Relaxed structures from a DFT study of Si on W's site at the 1/2⟨111⟩ 71° mixed dislocation in W (Im-3m)

They can include metastable forms and reference structures, such as a clean host or a free molecule. Learned potentials proposed many of the starting structures, and made any amorphous part.

The defect in the dipole's cell (SiW608), relaxed in PBEsol with the first 426 atoms held:
609
Lattice="37.532 0 -0.4553 1.2473 31.2353 0.4388 0 0 8.1959" pbc="T T T"
W 36.922 8.81 -0.157
W 33.022 10.916 -0.154
W 36.726 13.341 -0.213
W 25.342 1.913 -0.13
W 33.29 2.059 -0.055
W 29.279 4.149 -0.1
W 21.42 4.219 -0.142
W 37.208 4.397 -0.07
W 25.363 6.362 -0.116
W 33.159 6.452 -0.11
W 17.566 6.561 -0.118
W 29.231 8.595 -0.12
W 21.526 8.669 -0.101
W 25.385 10.83 -0.106
W 17.797 11.057 -0.054
W 29.192 13.066 -0.135
W 21.614 13.177 -0.065
W 37.399 0.061 0.01
W 13.908 8.953 -0.039
W 6.756 9.249 0.12
W 10.371 11.446 0.058
W 2.994 11.273 0.212
W 26.29 24.372 0.174
W 22.369 26.709 0.159
W 22.564 31.059 0.244
W 3.523 6.744 0.343
W 26.559 28.706 0.284
W 30.724 26.583 0.443
W 30.574 30.956 0.372
W 3.838 2.419 0.469
W 34.691 28.949 0.456
W 7.907 4.784 0.565
W 35.304 20.107 0.642
W 34.958 24.601 0.555
W 20.04 2.066 0.737
W 11.978 2.424 0.666
W 35.546 11.012 0.735
W 35.432 15.554 0.689
W 31.661 17.626 0.715
W 31.445 22.164 0.694
W 27.98 1.911 0.811
W 24.043 4.155 0.781
W 31.907 4.207 0.823
W 16.131 4.413 0.751
W 27.957 6.356 0.797
W 20.171 6.474 0.792
W 35.771 6.537 0.798
W 12.288 6.76 0.789
W 24.091 8.611 0.802
W 31.803 8.641 0.783
W 16.423 8.842 0.838
W 27.934 10.818 0.79
W 20.313 10.959 0.836
W 24.13 13.098 0.822
W 31.718 13.124 0.751
W 27.919 15.289 0.785
W 24.166 17.601 0.849
W 27.91 19.725 0.782
W 35.968 2.169 0.872
W 12.826 11.303 0.92
W 20.399 15.504 0.876
W 24.369 22.143 0.865
W 9.076 9.259 1.008
W 1.271 26.945 0.972
W 5.451 11.428 1.072
W 1.678 13.475 1.123
W 1.591 18.018 1.079
W 25.101 26.576 1.12
W 21.138 28.942 1.104
W 1.912 8.925 1.174
W 25.244 30.956 1.188
W 2.36 4.516 1.311
W 6.277 6.861 1.318
W 29.261 28.708 1.277
W 33.258 31.059 1.315
W 2.561 0.18 1.399
W 6.558 2.53 1.437
W 29.542 24.377 1.395
W 33.459 26.722 1.402
W 37.383 29.07 1.386
W 37.806 20.226 1.523
W 33.908 22.313 1.539
W 37.581 24.701 1.46
W 14.682 2.297 1.61
W 10.719 4.663 1.593
W 34.229 13.221 1.635
W 37.92 15.684 1.569
W 34.142 17.763 1.59
W 30.37 19.81 1.641
W 22.698 1.971 1.667
W 30.627 1.967 1.747
W 26.66 4.128 1.707
W 18.784 4.309 1.671
W 34.549 4.293 1.742
W 22.768 6.404 1.702
W 30.556 6.389 1.712
W 14.949 6.658 1.708
W 26.66 8.584 1.707
W 18.968 8.748 1.732
W 34.368 8.715 1.682
W 30.483 10.849 1.685
W 22.843 10.88 1.731
W 26.659 13.057 1.709
W 30.436 15.331 1.663
W 26.661 17.521 1.716
W 26.745 21.979 1.705
W 11.452 9.096 1.848
W 15.3 11.17 1.795
W 19.111 13.28 1.779
W 22.894 15.396 1.759
W 22.994 19.936 1.793
W 7.911 11.514 1.931
W 23.532 24.479 1.924
W 4.376 9.074 2.019
W 4.16 13.613 1.998
W 23.842 28.814 2.048
W 19.877 31.177 2.043
W 0.517 11.131 2.072
W 27.912 26.455 2.149
W 27.909 30.916 2.146
W 0.861 6.637 2.158
W 31.981 28.82 2.245
W 35.952 31.177 2.249
W 1.129 2.289 2.257
W 5.096 4.655 2.27
W 36.144 26.841 2.329
W 9.261 2.533 2.429
W 36.43 22.428 2.415
W 32.297 24.494 2.371
W 17.369 2.176 2.541
W 9.531 6.867 2.54
W 36.726 13.341 2.519
W 32.94 15.429 2.542
W 36.627 17.897 2.471
W 32.826 19.965 2.501
W 25.342 1.913 2.602
W 29.279 4.149 2.632
W 21.42 4.219 2.59
W 13.451 4.529 2.555
W 25.363 6.362 2.616
W 33.159 6.452 2.622
W 17.566 6.561 2.614
W 29.231 8.595 2.612
W 21.526 8.669 2.631
W 36.922 8.81 2.575
W 25.385 10.83 2.626
W 33.022 10.916 2.578
W 29.192 13.066 2.597
W 25.4 15.314 2.639
W 29.167 17.53 2.582
W 29.065 21.989 2.593
W 37.399 0.061 2.742
W 33.29 2.059 2.677
W 37.208 4.397 2.662
W 13.908 8.953 2.693
W 17.797 11.057 2.678
W 21.614 13.177 2.667
W 21.683 17.723 2.705
W 25.449 19.793 2.655
W 10.371 11.446 2.79
W 2.529 29.18 2.769
W 6.756 9.249 2.852
W 2.994 11.273 2.944
W 2.88 15.809 2.904
W 26.289 24.372 2.905
W 22.369 26.709 2.891
W 26.559 28.706 3.016
W 22.564 31.059 2.976
W 3.523 6.744 3.075
W 30.574 30.956 3.104
W 3.838 2.419 3.201
W 30.724 26.583 3.175
W 34.69 28.949 3.188
W 7.907 4.784 3.297
W 34.958 24.601 3.287
W 11.978 2.424 3.398
W 35.432 15.554 3.421
W 31.661 17.626 3.447
W 35.304 20.107 3.374
W 31.445 22.164 3.426
W 27.98 1.911 3.543
W 20.04 2.066 3.469
W 24.043 4.155 3.513
W 16.131 4.413 3.483
W 27.957 6.356 3.529
W 20.171 6.474 3.524
W 35.771 6.537 3.53
W 12.288 6.76 3.521
W 24.091 8.611 3.534
W 31.803 8.641 3.515
W 27.934 10.818 3.522
W 35.546 11.012 3.467
W 31.718 13.124 3.483
W 27.919 15.289 3.517
W 27.909 19.725 3.514
W 35.968 2.169 3.604
W 31.907 4.207 3.555
W 16.423 8.842 3.57
W 20.313 10.959 3.568
W 24.13 13.098 3.554
W 20.399 15.504 3.608
W 24.166 17.601 3.581
W 24.369 22.143 3.597
W 9.076 9.259 3.741
W 12.826 11.303 3.652
W 1.271 26.945 3.704
W 5.451 11.428 3.804
W 1.591 18.018 3.811
W 21.138 28.942 3.835
W 1.912 8.925 3.906
W 1.678 13.475 3.855
W 25.101 26.576 3.852
W 25.244 30.956 3.92
W 2.36 4.516 4.043
W 6.277 6.861 4.05
W 29.261 28.708 4.009
W 33.258 31.059 4.047
W 2.561 0.18 4.131
W 29.542 24.378 4.127
W 33.459 26.722 4.134
W 37.383 29.07 4.118
W 6.558 2.53 4.169
W 37.581 24.701 4.192
W 14.682 2.297 4.342
W 10.719 4.663 4.325
W 37.92 15.684 4.301
W 34.142 17.763 4.322
W 37.806 20.226 4.255
W 33.908 22.313 4.271
W 22.698 1.971 4.399
W 26.66 4.128 4.439
W 18.784 4.309 4.403
W 22.768 6.404 4.434
W 30.556 6.389 4.444
W 14.949 6.658 4.44
W 26.66 8.584 4.439
W 34.368 8.715 4.414
W 30.483 10.849 4.417
W 26.659 13.057 4.441
W 34.229 13.221 4.367
W 30.436 15.331 4.395
W 26.661 17.521 4.448
W 30.37 19.81 4.373
W 26.745 21.979 4.436
W 30.627 1.967 4.479
W 34.549 4.293 4.474
W 18.968 8.748 4.464
W 22.843 10.88 4.463
W 15.3 11.17 4.526
W 19.111 13.28 4.511
W 22.894 15.396 4.491
W 22.995 19.936 4.525
W 11.452 9.096 4.58
W 7.911 11.514 4.663
W 4.16 13.613 4.73
W 23.532 24.479 4.656
W 4.376 9.074 4.751
W 0.517 11.131 4.804
W 23.842 28.814 4.78
W 19.877 31.177 4.775
W 0.861 6.637 4.89
W 27.912 26.455 4.881
W 27.908 30.916 4.878
W 1.129 2.289 4.989
W 5.096 4.655 5.002
W 31.981 28.82 4.977
W 35.952 31.177 4.981
W 36.43 22.428 5.147
W 32.297 24.494 5.102
W 36.144 26.841 5.061
W 9.261 2.533 5.161
W 36.627 17.897 5.203
W 32.826 19.965 5.233
W 25.342 1.913 5.334
W 17.369 2.176 5.273
W 21.42 4.219 5.322
W 13.451 4.529 5.287
W 25.363 6.362 5.348
W 17.566 6.561 5.346
W 9.53 6.866 5.272
W 29.231 8.595 5.344
W 36.922 8.81 5.307
W 33.022 10.916 5.31
W 29.192 13.066 5.329
W 36.726 13.341 5.251
W 32.94 15.429 5.274
W 29.167 17.53 5.314
W 29.065 21.989 5.325
W 33.29 2.059 5.409
W 29.279 4.149 5.364
W 37.207 4.397 5.394
W 33.159 6.452 5.354
W 21.526 8.669 5.363
W 13.908 8.953 5.425
W 25.385 10.83 5.358
W 17.797 11.057 5.41
W 21.614 13.177 5.399
W 25.4 15.314 5.371
W 21.683 17.723 5.437
W 25.449 19.793 5.387
W 37.399 0.061 5.474
W 10.371 11.446 5.522
W 2.529 29.18 5.501
W 6.756 9.249 5.584
W 2.88 15.809 5.636
W 26.29 24.372 5.637
W 22.369 26.709 5.623
W 2.994 11.273 5.676
W 26.559 28.706 5.748
W 22.564 31.059 5.708
W 3.523 6.744 5.807
W 30.574 30.956 5.836
W 3.838 2.419 5.933
W 30.724 26.583 5.907
W 34.69 28.949 5.92
W 7.907 4.784 6.029
W 34.958 24.601 6.019
W 11.978 2.424 6.13
W 35.304 20.107 6.106
W 20.04 2.066 6.201
W 24.043 4.155 6.245
W 16.131 4.413 6.215
W 31.803 8.641 6.246
W 35.546 11.012 6.199
W 31.718 13.124 6.215
W 27.919 15.289 6.249
W 35.432 15.554 6.153
W 31.661 17.626 6.179
W 27.909 19.725 6.246
W 31.445 22.164 6.158
W 27.98 1.911 6.275
W 35.968 2.169 6.336
W 31.907 4.207 6.287
W 27.957 6.356 6.261
W 20.171 6.474 6.256
W 35.771 6.537 6.262
W 12.288 6.76 6.253
W 24.091 8.611 6.266
W 16.423 8.842 6.302
W 27.934 10.818 6.254
W 20.313 10.959 6.3
W 24.13 13.098 6.286
W 20.399 15.504 6.34
W 24.166 17.601 6.313
W 24.369 22.143 6.329
W 12.826 11.303 6.384
W 1.271 26.945 6.436
W 9.076 9.26 6.472
W 5.451 11.428 6.536
W 1.591 18.018 6.543
W 1.912 8.925 6.638
W 1.678 13.475 6.587
W 25.101 26.576 6.584
W 21.138 28.942 6.567
W 29.261 28.708 6.741
W 25.244 30.956 6.652
W 2.36 4.516 6.775
W 6.277 6.861 6.782
W 33.258 31.059 6.779
W 2.561 0.18 6.863
W 6.558 2.53 6.901
W 29.542 24.377 6.859
W 37.581 24.701 6.924
W 33.459 26.722 6.866
W 37.383 29.07 6.85
W 37.92 15.684 7.033
W 37.806 20.226 6.987
W 33.908 22.313 7.003
W 22.698 1.971 7.132
W 14.682 2.297 7.074
W 18.784 4.309 7.135
W 10.719 4.663 7.057
W 34.368 8.715 7.146
W 30.483 10.849 7.149
W 34.229 13.221 7.099
W 30.436 15.331 7.127
W 34.142 17.763 7.054
W 30.37 19.81 7.105
W 30.627 1.967 7.211
W 26.66 4.128 7.171
W 34.549 4.293 7.206
W 22.768 6.404 7.166
W 30.556 6.389 7.176
W 14.949 6.658 7.172
W 26.66 8.584 7.171
W 18.968 8.748 7.196
W 22.843 10.88 7.195
W 26.659 13.057 7.173
W 19.111 13.28 7.243
W 22.894 15.396 7.223
W 26.661 17.521 7.18
W 26.745 21.979 7.169
W 11.452 9.096 7.312
W 15.3 11.17 7.259
W 22.995 19.936 7.257
W 7.911 11.514 7.395
W 23.532 24.479 7.388
W 4.376 9.074 7.483
W 0.517 11.131 7.536
W 4.16 13.613 7.462
W 23.842 28.814 7.512
W 19.877 31.177 7.507
W 0.861 6.637 7.622
W 27.912 26.455 7.613
W 27.909 30.916 7.61
W 1.129 2.289 7.721
W 5.096 4.655 7.734
W 31.981 28.82 7.709
W 35.952 31.177 7.713
W 32.297 24.494 7.835
W 36.144 26.841 7.793
W 9.261 2.532 7.893
W 36.627 17.897 7.935
W 36.43 22.428 7.879
W 17.369 2.176 8.005
W 13.451 4.529 8.019
W 9.531 6.866 8.004
W 32.94 15.429 8.006
W 29.167 17.53 8.046
W 32.826 19.965 7.965
W 25.4 15.314 8.103
W 25.449 19.793 8.119
W 29.065 21.989 8.057
W 21.683 17.723 8.169
W 2.529 29.18 8.234
W 2.88 15.809 8.368
W 6.653 13.708 0.131
W 7.912 0.322 0.569
W 15.942 0.061 0.671
W 16.619 13.394 0.892
W 16.707 17.962 0.936
W 20.52 20.07 0.919
W 9.16 13.719 0.997
W 12.926 15.846 0.956
W 9.166 18.19 1.003
W 5.341 20.392 1.029
W 12.968 20.376 0.974
W 1.454 22.524 1.032
W 16.844 22.492 0.981
W 9.183 22.654 0.997
W 20.87 24.58 1.006
W 5.268 24.85 1.003
W 13.04 24.817 1.003
W 17.034 26.928 1.043
W 9.165 27.103 1.007
W 5.194 29.271 0.968
W 13.122 29.265 1.046
W 5.386 15.909 1.051
W 10.575 0.28 1.526
W 15.42 15.737 1.838
W 19.199 17.848 1.823
W 11.654 13.641 1.864
W 7.902 15.951 1.93
W 11.692 18.143 1.893
W 15.505 20.28 1.879
W 7.888 20.422 1.925
W 19.396 22.397 1.877
W 4.021 22.598 1.931
W 11.729 22.629 1.923
W 15.648 24.765 1.924
W 7.864 24.88 1.918
W 3.916 27.031 1.892
W 11.778 27.083 1.934
W 7.841 29.327 1.905
W 4.105 18.116 1.963
W 19.687 26.825 1.963
W 15.778 29.171 1.977
W 5.246 0.281 2.342
W 13.255 0.18 2.468
W 14.136 13.516 2.74
W 17.91 15.62 2.723
W 10.419 15.93 2.805
W 14.201 18.072 2.776
W 6.634 18.176 2.847
W 18.021 20.187 2.767
W 10.436 20.41 2.817
W 21.911 22.286 2.753
W 6.601 22.644 2.831
W 14.293 22.569 2.812
W 18.249 24.674 2.83
W 2.661 24.787 2.823
W 10.458 24.876 2.828
W 6.547 27.089 2.813
W 10.479 29.321 2.843
W 6.654 13.71 2.864
W 2.799 20.323 2.867
W 14.394 27.01 2.852
W 18.451 29.062 2.904
W 7.912 0.323 3.301
W 15.942 0.06 3.404
W 16.619 13.394 3.624
W 9.16 13.718 3.729
W 12.927 15.849 3.689
W 16.705 17.963 3.668
W 9.167 18.192 3.739
W 20.52 20.069 3.652
W 12.977 20.359 3.718
W 16.84 22.491 3.717
W 9.162 22.654 3.742
W 20.871 24.581 3.739
W 5.269 24.848 3.736
W 13.051 24.834 3.747
W 9.167 27.101 3.743
W 5.193 29.272 3.701
W 5.385 15.908 3.784
W 5.342 20.394 3.762
W 1.454 22.523 3.764
W 17.031 26.928 3.777
W 13.123 29.262 3.78
W 10.576 0.281 4.258
W 11.655 13.641 4.596
W 15.42 15.736 4.569
W 19.198 17.847 4.554
W 11.689 18.142 4.622
W 15.507 20.281 4.608
W 19.395 22.397 4.608
W 11.73 22.627 4.632
W 7.865 24.882 4.647
W 3.915 27.031 4.623
W 7.842 29.325 4.636
W 7.903 15.953 4.661
W 4.105 18.116 4.695
W 7.889 20.421 4.655
W 4.019 22.598 4.662
W 15.648 24.762 4.653
W 19.686 26.825 4.694
W 11.776 27.082 4.664
W 15.779 29.172 4.708
W 5.246 0.281 5.075
W 13.256 0.179 5.201
W 14.137 13.517 5.472
W 17.909 15.621 5.455
W 10.42 15.928 5.539
W 14.203 18.069 5.513
W 18.021 20.184 5.501
W 21.911 22.286 5.485
W 6.544 27.089 5.547
W 6.654 13.71 5.596
W 6.631 18.176 5.581
W 2.8 20.324 5.6
W 10.446 20.426 5.561
W 6.598 22.645 5.567
W 14.271 22.569 5.558
W 18.251 24.677 5.564
W 2.662 24.786 5.556
W 10.468 24.858 5.573
W 14.396 27.013 5.589
W 18.451 29.062 5.637
W 10.479 29.323 5.576
W 7.912 0.321 6.033
W 15.943 0.062 6.136
W 16.62 13.393 6.356
W 12.926 15.848 6.419
W 16.706 17.963 6.4
W 20.519 20.07 6.384
W 12.978 20.356 6.444
W 16.849 22.491 6.444
W 5.195 29.271 6.432
W 9.16 13.72 6.461
W 5.386 15.909 6.516
W 9.163 18.184 6.466
W 5.343 20.393 6.492
W 1.452 22.524 6.496
W 9.163 22.654 6.468
W 20.869 24.58 6.47
W 5.269 24.849 6.467
W 13.051 24.833 6.474
W 17.032 26.927 6.507
W 9.161 27.108 6.469
W 13.122 29.263 6.51
W 10.576 0.281 6.99
W 11.655 13.64 7.328
W 15.419 15.74 7.301
W 19.199 17.847 7.286
W 15.503 20.282 7.342
W 19.393 22.397 7.342
W 7.904 15.955 7.394
W 4.104 18.116 7.427
W 11.691 18.146 7.356
W 7.892 20.424 7.388
W 4.023 22.598 7.394
Si 11.729 22.63 7.374
W 15.644 24.762 7.386
W 7.869 24.88 7.381
W 19.687 26.825 7.426
W 3.915 27.031 7.355
W 11.777 27.078 7.397
W 15.777 29.169 7.439
W 7.843 29.324 7.369
W 5.245 0.282 7.806
W 13.255 0.179 7.933
W 14.136 13.517 8.204
W 17.909 15.621 8.187
W 14.206 18.063 8.246
W 18.02 20.185 8.233
W 21.913 22.287 8.216
W 10.42 15.93 8.271
W 6.632 18.177 8.313
W 2.8 20.324 8.332
W 10.437 20.41 8.287
W 6.592 22.644 8.3
W 14.292 22.569 8.282
W 18.25 24.676 8.295
W 2.663 24.786 8.287
W 10.456 24.878 8.298
W 14.399 27.017 8.321
W 6.546 27.088 8.279
W 10.479 29.321 8.308
W 18.45 29.062 8.368
